Relaxed structures from a DFT study of B on Si's site at the perfect 60° dislocation in Si (Fd-3m)

They can include metastable forms and reference structures, such as a clean host or a free molecule. Learned potentials proposed many of the starting structures, and made any amorphous part.

The defect in the dipole's cell (BSi575, net moment 0.1 μB), relaxed in r2SCAN:
576
Lattice="18.2425 -18.9558 -1.0481 21.6862 18.9558 0.6063 0 0 15.3992" pbc="T T T"
Si 23.828 -0.396 -0.179
Si 25.963 0.452 -0.181
Si 17.628 -2.762 -0.063
Si 19.812 -16.202 0.008
Si 22.1 -15.403 0.021
Si 20.051 -6.72 0.049
Si 22.263 -5.921 0.048
Si 15.477 -3.6 0.004
Si 22.113 -3.555 -0.034
Si 24.322 -2.73 -0.015
Si 15.462 -15.435 0.061
Si 15.628 -13.084 0.133
Si 22.27 -13.033 0.07
Si 17.835 -12.252 0.086
Si 24.545 -12.269 0.111
Si 17.888 -9.892 0.105
Si 24.594 -9.873 0.108
Si 20.1 -9.085 0.08
Si 13.494 -6.842 0.144
Si 26.846 -6.643 0.121
Si 15.637 -5.955 0.084
Si 29.101 -3.298 0.137
Si 11.299 -3.175 0.141
Si 13.525 -9.163 0.173
Si 26.851 -9.07 0.167
Si 29.098 -5.752 0.185
Si 11.324 -9.906 0.342
Si 31.535 -2.628 0.349
Si 10.893 -0.927 0.33
Si 9.129 -6.141 0.481
Si 38.786 -0.425 0.51
Si 32.187 -0.31 0.459
Si 34.471 0.397 0.521
Si 6.914 -6.784 0.605
Si 9.145 -3.856 0.589
Si 34.927 2.732 0.724
Si 4.992 -2.747 0.756
Si 32.992 6.739 0.877
Si 5.433 -0.411 0.968
Si 7.708 0.311 1.038
Si 1.137 0.409 0.972
Si 30.545 3.785 0.959
Si 30.778 6.073 1.006
Si 8.398 2.621 1.132
Si 28.598 9.868 1.141
Si 28.976 1.188 1.166
B 28.66 3.161 1.326
Si 10.843 3.291 1.341
Si 10.842 5.745 1.295
Si 26.457 6.814 1.338
Si 13.089 9.062 1.314
Si 26.401 9.129 1.309
Si 24.306 13.063 1.349
Si 17.682 5.912 1.434
Si 24.312 5.929 1.399
Si 13.097 6.635 1.359
Si 19.895 6.707 1.433
Si 19.841 9.071 1.401
Si 15.345 9.863 1.373
Si 22.053 9.875 1.377
Si 22.098 12.235 1.395
Si 15.39 12.258 1.371
Si 17.665 13.02 1.411
Si 24.459 15.415 1.419
Si 15.63 2.727 1.496
Si 22.322 2.749 1.545
Si 17.841 3.546 1.516
Si 24.478 3.574 1.48
Si 17.828 15.39 1.461
Si 20.115 16.186 1.474
Si 13.978 -0.455 1.673
Si 20.542 -0.411 1.727
Si 27.231 -0.227 1.749
Si 16.118 0.389 1.662
Si 22.718 0.406 1.735
Si 18.744 -15.401 1.944
Si 18.759 -3.566 1.878
Si 25.567 -3.467 1.94
Si 14.378 -2.806 1.923
Si 20.945 -2.758 1.867
Si 16.504 -16.238 1.966
Si 18.924 -13.039 2.001
Si 21.165 -12.236 1.995
Si 21.221 -9.866 2.005
Si 16.793 -9.097 2.034
Si 23.461 -9.072 2.022
Si 16.738 -6.743 2.01
Si 23.43 -6.688 1.984
Si 18.923 -5.927 1.965
Si 25.666 -5.861 2.021
Si 12.365 -3.906 2.046
Si 27.812 -2.557 1.992
Si 14.569 -12.26 2.064
Si 14.608 -9.925 2.094
Si 27.975 -9.919 2.11
Si 30.23 -6.617 2.134
Si 12.435 -6.189 2.121
Si 32.52 -5.878 2.243
Si 10.234 -9.166 2.303
Si 32.635 -3.49 2.281
Si 34.983 -2.761 2.345
Si 31.103 0.743 2.263
Si 10.231 -6.866 2.366
Si 35.486 -0.428 2.435
Si 8.127 -2.95 2.548
Si 37.758 0.379 2.453
Si 5.867 -5.964 2.553
Si 5.94 -3.637 2.651
Si 31.721 2.957 2.748
Si 33.926 3.624 2.651
Si 10.847 -0.895 2.775
Si 34.049 5.947 2.773
Si 2.185 -0.4 2.897
Si 4.473 0.405 2.936
Si 8.568 -0.668 2.959
Si 4.948 2.743 2.994
Si 29.709 6.829 2.968
Si 29.696 9.128 3.039
Si 7.296 3.466 3.059
Si 27.781 3.646 3.096
Si 7.419 5.857 3.092
Si 27.569 5.979 3.218
Si 9.709 6.601 3.197
Si 11.964 9.905 3.22
Si 25.315 9.929 3.227
Si 12.152 2.626 3.322
Si 14.289 5.878 3.306
Si 16.525 6.691 3.345
Si 23.201 6.723 3.318
Si 16.485 9.072 3.308
Si 23.142 9.078 3.295
Si 18.724 9.858 3.325
Si 18.774 12.227 3.334
Si 25.348 12.256 3.262
Si 21.015 13.027 3.33
Si 25.645 2.816 3.393
Si 14.401 3.495 3.384
Si 21.189 3.557 3.448
Si 21.015 5.915 3.365
Si 21.189 15.388 3.389
Si 23.433 16.217 3.372
Si 12.692 0.307 3.501
Si 19.003 2.749 3.464
Si 17.225 -0.421 3.63
Si 19.389 0.401 3.623
Si 23.932 -0.383 3.68
Si 26.097 0.495 3.673
Si 15.489 -3.6 3.85
Si 22.117 -3.549 3.812
Si 17.638 -2.765 3.793
Si 24.334 -2.73 3.834
Si 19.812 -16.199 3.859
Si 15.441 -15.434 3.894
Si 22.096 -15.395 3.87
Si 22.268 -13.028 3.919
Si 17.833 -12.253 3.933
Si 20.1 -9.084 3.928
Si 20.053 -6.717 3.895
Si 15.641 -5.956 3.94
Si 22.267 -5.918 3.895
Si 11.222 -2.997 3.855
Si 15.621 -13.079 3.97
Si 24.543 -12.265 3.957
Si 17.886 -9.891 3.952
Si 24.593 -9.871 3.955
Si 26.85 -9.07 4.014
Si 13.512 -6.872 4.048
Si 26.843 -6.643 3.967
Si 29.092 -5.753 4.027
Si 29.086 -3.3 3.974
Si 13.541 -9.183 4.052
Si 11.335 -9.907 4.197
Si 31.504 -2.626 4.185
Si 32.033 -0.281 4.187
Si 9.138 -6.098 4.318
Si 34.381 0.41 4.319
Si 6.923 -6.759 4.447
Si 9.138 -3.799 4.412
Si 38.797 -0.431 4.364
Si 34.892 2.736 4.547
Si 5.016 -2.748 4.623
Si 33.007 6.742 4.734
Si 1.127 0.414 4.817
Si 30.796 3.782 4.767
Si 5.532 -0.422 4.859
Si 30.792 6.079 4.858
Si 7.877 0.29 4.976
Si 8.431 2.627 4.994
Si 28.602 9.888 4.984
Si 10.849 5.75 5.15
Si 26.449 6.82 5.106
Si 26.405 9.138 5.118
Si 28.689 2.974 5.219
Si 10.859 3.299 5.2
Si 24.309 5.938 5.239
Si 13.101 6.637 5.211
Si 13.09 9.063 5.165
Si 15.347 9.861 5.225
Si 22.053 9.874 5.227
Si 22.1 12.236 5.248
Si 15.393 12.254 5.223
Si 24.311 13.06 5.211
Si 15.618 2.726 5.343
Si 24.499 3.587 5.303
Si 17.679 5.908 5.285
Si 19.894 6.705 5.285
Si 19.84 9.071 5.253
Si 17.667 13.016 5.262
Si 17.833 15.382 5.311
Si 24.474 15.416 5.283
Si 20.115 16.183 5.323
Si 22.34 2.757 5.374
Si 17.836 3.54 5.367
Si 13.846 -0.501 5.497
Si 16.014 0.378 5.498
Si 22.723 0.411 5.548
Si 20.557 -0.41 5.557
Si 18.765 -3.568 5.731
Si 20.95 -2.758 5.716
Si 27.247 -0.318 5.668
Si 16.487 -16.234 5.806
Si 18.734 -15.404 5.791
Si 21.16 -12.241 5.846
Si 23.418 -6.703 5.834
Si 18.932 -5.928 5.816
Si 12.292 -3.737 5.809
Si 25.545 -3.504 5.793
Si 14.38 -2.809 5.761
Si 18.918 -13.043 5.851
Si 14.586 -12.276 5.92
Si 21.215 -9.872 5.855
Si 16.799 -9.096 5.885
Si 23.455 -9.084 5.872
Si 16.748 -6.74 5.861
Si 12.387 -6.063 5.937
Si 25.653 -5.887 5.873
Si 27.792 -2.634 5.855
Si 14.627 -9.95 5.954
Si 27.975 -9.914 5.959
Si 30.229 -6.608 5.981
Si 10.239 -9.146 6.145
Si 32.518 -5.866 6.087
Si 32.636 -3.473 6.118
Si 10.222 -6.844 6.206
Si 34.982 -2.754 6.186
Si 35.447 -0.415 6.241
Si 31.36 0.653 6.22
Si 37.737 0.383 6.282
Si 5.884 -5.961 6.408
Si 8.188 -2.951 6.421
Si 29.084 0.904 6.378
Si 5.984 -3.63 6.514
Si 33.98 3.622 6.527
Si 31.793 2.935 6.64
Si 34.065 5.948 6.629
Si 2.164 -0.396 6.73
Si 4.434 0.416 6.747
Si 4.944 2.748 6.836
Si 29.707 6.844 6.813
Si 8.768 -0.725 6.916
Si 7.295 3.481 6.9
Si 7.417 5.868 6.937
Si 29.7 9.144 6.878
Si 9.708 6.607 7.045
Si 27.591 3.871 7.081
Si 27.505 6.155 7.052
Si 23.149 9.079 7.145
Si 11.964 9.911 7.069
Si 25.337 9.894 7.077
Si 25.368 12.235 7.112
Si 12.156 2.595 7.181
Si 14.4 3.485 7.239
Si 14.287 5.87 7.159
Si 21.024 5.913 7.214
Si 16.523 6.686 7.197
Si 23.21 6.726 7.168
Si 16.483 9.067 7.159
Si 18.722 9.855 7.177
Si 18.772 12.224 7.186
Si 21.011 13.024 7.181
Si 21.181 15.385 7.238
Si 23.419 16.219 7.216
Si 19.015 2.749 7.308
Si 25.57 2.791 7.252
Si 21.207 3.553 7.292
Si 17.225 -0.416 7.445
Si 12.755 0.28 7.425
Si 23.827 -0.401 7.516
Si 19.404 0.4 7.453
Si 25.966 0.441 7.501
Si 17.631 -2.759 7.636
Si 19.806 -16.202 7.709
Si 22.096 -15.403 7.721
Si 20.05 -6.722 7.748
Si 22.262 -5.924 7.747
Si 15.48 -3.596 7.704
Si 22.11 -3.558 7.664
Si 24.319 -2.738 7.683
Si 15.465 -15.435 7.762
Si 15.628 -13.083 7.833
Si 22.268 -13.034 7.77
Si 17.835 -12.252 7.786
Si 24.544 -12.27 7.81
Si 17.887 -9.892 7.805
Si 24.593 -9.875 7.807
Si 20.099 -9.086 7.78
Si 13.5 -6.832 7.844
Si 26.844 -6.647 7.82
Si 15.642 -5.949 7.784
Si 29.096 -3.303 7.836
Si 11.299 -3.176 7.841
Si 13.538 -9.151 7.873
Si 26.85 -9.073 7.866
Si 29.097 -5.756 7.884
Si 11.339 -9.883 8.042
Si 31.536 -2.633 8.047
Si 10.893 -0.928 8.03
Si 32.218 -0.322 8.143
Si 9.129 -6.142 8.181
Si 38.783 -0.424 8.21
Si 34.493 0.396 8.213
Si 6.915 -6.787 8.305
Si 9.145 -3.857 8.288
Si 34.93 2.732 8.424
Si 4.992 -2.748 8.456
Si 30.786 3.841 8.6
Si 33.02 6.768 8.578
Si 5.432 -0.411 8.668
Si 7.707 0.31 8.738
Si 1.135 0.41 8.672
Si 30.804 6.126 8.704
Si 29.043 0.92 8.832
Si 8.398 2.62 8.832
Si 28.6 9.863 8.842
Si 28.629 3.164 9.029
Si 10.844 3.291 9.041
Si 10.842 5.745 8.995
Si 26.447 6.807 9.032
Si 13.088 9.063 9.013
Si 26.402 9.125 9.006
Si 24.31 13.053 9.049
Si 17.685 5.912 9.133
Si 24.302 5.932 9.097
Si 13.097 6.636 9.059
Si 19.899 6.705 9.133
Si 19.843 9.07 9.101
Si 15.345 9.863 9.073
Si 22.056 9.873 9.076
Si 22.1 12.233 9.095
Si 15.39 12.259 9.069
Si 17.665 13.022 9.111
Si 24.461 15.409 9.119
Si 15.636 2.727 9.195
Si 22.324 2.747 9.243
Si 17.85 3.546 9.216
Si 24.476 3.58 9.175
Si 17.828 15.391 9.16
Si 20.114 16.187 9.174
Si 13.979 -0.455 9.373
Si 20.545 -0.411 9.426
Si 16.119 0.389 9.362
Si 22.723 0.404 9.434
Si 27.187 -0.29 9.451
Si 18.737 -15.402 9.647
Si 18.759 -3.566 9.578
Si 25.547 -3.495 9.641
Si 14.379 -2.806 9.623
Si 20.945 -2.76 9.567
Si 16.495 -16.238 9.674
Si 18.921 -13.041 9.702
Si 21.161 -12.239 9.696
Si 21.217 -9.87 9.705
Si 16.793 -9.099 9.735
Si 23.456 -9.08 9.722
Si 16.738 -6.744 9.71
Si 23.421 -6.699 9.684
Si 18.923 -5.928 9.666
Si 25.656 -5.881 9.721
Si 12.365 -3.905 9.746
Si 27.788 -2.604 9.697
Si 14.567 -12.264 9.766
Si 14.608 -9.927 9.795
Si 27.974 -9.92 9.81
Si 30.229 -6.618 9.834
Si 12.436 -6.188 9.821
Si 32.519 -5.879 9.943
Si 10.236 -9.163 10.005
Si 32.635 -3.492 9.982
Si 34.982 -2.76 10.046
Si 31.157 0.71 9.965
Si 10.231 -6.864 10.067
Si 35.485 -0.427 10.14
Si 8.127 -2.951 10.248
Si 37.755 0.379 10.155
Si 5.867 -5.966 10.252
Si 5.94 -3.639 10.35
Si 33.938 3.612 10.367
Si 10.847 -0.895 10.475
Si 31.735 2.933 10.474
Si 34.047 5.942 10.477
Si 2.183 -0.4 10.597
Si 4.472 0.405 10.635
Si 8.568 -0.668 10.658
Si 4.946 2.743 10.693
Si 29.718 6.823 10.683
Si 29.699 9.126 10.741
Si 7.295 3.466 10.758
Si 7.418 5.857 10.792
Si 27.55 6.046 10.946
Si 9.708 6.6 10.896
Si 11.963 9.904 10.92
Si 25.322 9.914 10.936
Si 12.154 2.626 11.021
Si 14.29 5.878 11.005
Si 16.526 6.691 11.045
Si 23.202 6.723 11.023
Si 16.485 9.072 11.007
Si 23.143 9.077 10.997
Si 18.725 9.858 11.024
Si 18.774 12.228 11.033
Si 25.351 12.245 10.964
Si 21.016 13.027 11.029
Si 25.57 2.798 11.124
Si 14.404 3.495 11.083
Si 27.656 3.728 11.087
Si 21.017 5.913 11.066
Si 21.189 15.388 11.088
Si 23.434 16.215 11.07
Si 12.692 0.307 11.201
Si 19.013 2.749 11.167
Si 21.203 3.555 11.158
Si 17.227 -0.421 11.33
Si 19.393 0.401 11.323
Si 23.934 -0.387 11.381
Si 26.103 0.488 11.386
Si 15.49 -3.601 11.55
Si 22.114 -3.552 11.514
Si 17.638 -2.765 11.493
Si 24.33 -2.736 11.537
Si 19.811 -16.2 11.558
Si 15.431 -15.435 11.608
Si 22.096 -15.396 11.569
Si 22.268 -13.03 11.619
Si 17.831 -12.255 11.635
Si 20.098 -9.086 11.629
Si 20.051 -6.719 11.595
Si 15.641 -5.956 11.64
Si 22.265 -5.92 11.596
Si 11.222 -2.997 11.555
Si 15.618 -13.081 11.674
Si 24.542 -12.266 11.657
Si 17.885 -9.893 11.654
Si 24.592 -9.873 11.655
Si 26.848 -9.074 11.714
Si 13.512 -6.873 11.749
Si 26.84 -6.649 11.669
Si 29.09 -5.76 11.73
Si 29.079 -3.31 11.68
Si 13.54 -9.184 11.753
Si 11.335 -9.909 11.899
Si 31.5 -2.637 11.888
Si 32.036 -0.298 11.916
Si 9.138 -6.098 12.019
Si 34.38 0.408 12.028
Si 6.924 -6.76 12.147
Si 9.138 -3.799 12.113
Si 38.795 -0.431 12.067
Si 5.016 -2.748 12.321
Si 34.879 2.735 12.277
Si 33.005 6.739 12.438
Si 1.125 0.414 12.517
Si 30.79 3.77 12.49
Si 5.532 -0.422 12.557
Si 30.794 6.069 12.575
Si 7.877 0.29 12.675
Si 8.431 2.627 12.692
Si 28.602 9.888 12.687
Si 10.849 5.75 12.849
Si 26.406 9.138 12.843
Si 10.859 3.299 12.899
Si 24.308 5.939 12.946
Si 13.101 6.637 12.91
Si 26.45 6.82 12.863
Si 13.09 9.063 12.865
Si 15.347 9.861 12.924
Si 22.054 9.874 12.928
Si 22.1 12.236 12.947
Si 15.393 12.254 12.923
Si 24.312 13.059 12.909
Si 15.619 2.726 13.042
Si 17.68 5.908 12.985
Si 19.895 6.704 12.986
Si 19.841 9.07 12.952
Si 17.667 13.016 12.961
Si 17.832 15.383 13.011
Si 24.474 15.415 12.981
Si 20.115 16.183 13.022
Si 22.341 2.756 13.1
Si 28.697 3.011 13.077
Si 17.837 3.54 13.066
Si 24.499 3.591 13.055
Si 13.846 -0.501 13.196
Si 16.014 0.377 13.197
Si 20.559 -0.41 13.257
Si 22.726 0.41 13.253
Si 18.765 -3.569 13.432
Si 20.949 -2.758 13.418
Si 27.246 -0.309 13.389
Si 16.491 -16.235 13.51
Si 18.737 -15.405 13.491
Si 21.16 -12.242 13.546
Si 23.419 -6.702 13.535
Si 18.931 -5.929 13.517
Si 12.292 -3.738 13.509
Si 25.546 -3.502 13.496
Si 14.38 -2.81 13.461
Si 18.919 -13.044 13.551
Si 14.579 -12.281 13.622
Si 21.215 -9.872 13.555
Si 16.796 -9.098 13.586
Si 23.455 -9.083 13.572
Si 16.746 -6.742 13.561
Si 12.387 -6.064 13.637
Si 25.653 -5.886 13.574
Si 27.792 -2.628 13.557
Si 14.622 -9.955 13.656
Si 27.975 -9.914 13.66
Si 30.229 -6.61 13.683
Si 10.237 -9.148 13.845
Si 32.518 -5.868 13.788
Si 32.636 -3.476 13.823
Si 10.222 -6.845 13.907
Si 34.981 -2.755 13.887
Si 31.339 0.664 13.933
Si 35.44 -0.415 13.953
Si 37.733 0.383 13.987
Si 5.884 -5.958 14.108
Si 8.188 -2.95 14.121
Si 29.07 0.911 14.13
Si 5.984 -3.628 14.213
Si 33.929 3.616 14.251
Si 34.058 5.939 14.334
Si 2.165 -0.396 14.428
Si 4.434 0.416 14.446
Si 31.727 2.947 14.412
Si 4.946 2.748 14.535
Si 29.701 6.845 14.525
Si 8.769 -0.725 14.615
Si 7.296 3.481 14.599
Si 7.417 5.868 14.637
Si 29.7 9.143 14.58
Si 9.708 6.607 14.745
Si 27.521 6.095 14.79
Si 23.147 9.08 14.847
Si 11.964 9.909 14.769
Si 25.333 9.905 14.788
Si 25.365 12.243 14.815
Si 12.155 2.595 14.88
Si 14.398 3.485 14.937
Si 14.286 5.87 14.858
Si 21.023 5.914 14.916
Si 16.521 6.687 14.896
Si 23.21 6.726 14.875
Si 16.483 9.067 14.858
Si 18.721 9.856 14.875
Si 18.772 12.224 14.885
Si 21.011 13.024 14.88
Si 21.182 15.385 14.937
Si 23.419 16.221 14.914
Si 19.007 2.748 15.011
Si 25.633 2.811 14.983
Si 21.195 3.553 15.003
Si 17.224 -0.418 15.144
Si 12.755 0.281 15.124
Si 27.716 3.814 15.064
Si 19.402 0.399 15.153
